Relaxed crystal structures

AgCu3O4 (R-3), relaxed in r2SCAN:
{"group": "R-3", "cell": {"a": 7.698, "c": 9.88}, "sites": [["Ag", "3a", 0, 0, 0], ["Ag", "3b", 0, 0, 0.5], ["Cu", "18f", 0.0063, 0.2539, 0.2444], ["O", "6c", 0, 0, 0.225], ["O", "18f", 0.0195, 0.5143, 0.2557]]}

CaCu6O8 (Pm-3), relaxed in r2SCAN:
{"group": "Pm-3", "cell": {"a": 5.405}, "sites": [["Ca", "1a", 0, 0, 0], ["Cu", "6f", 0.2626, 0, 0.5], ["O", "8i", 0.2481, 0.2481, 0.2481]]}
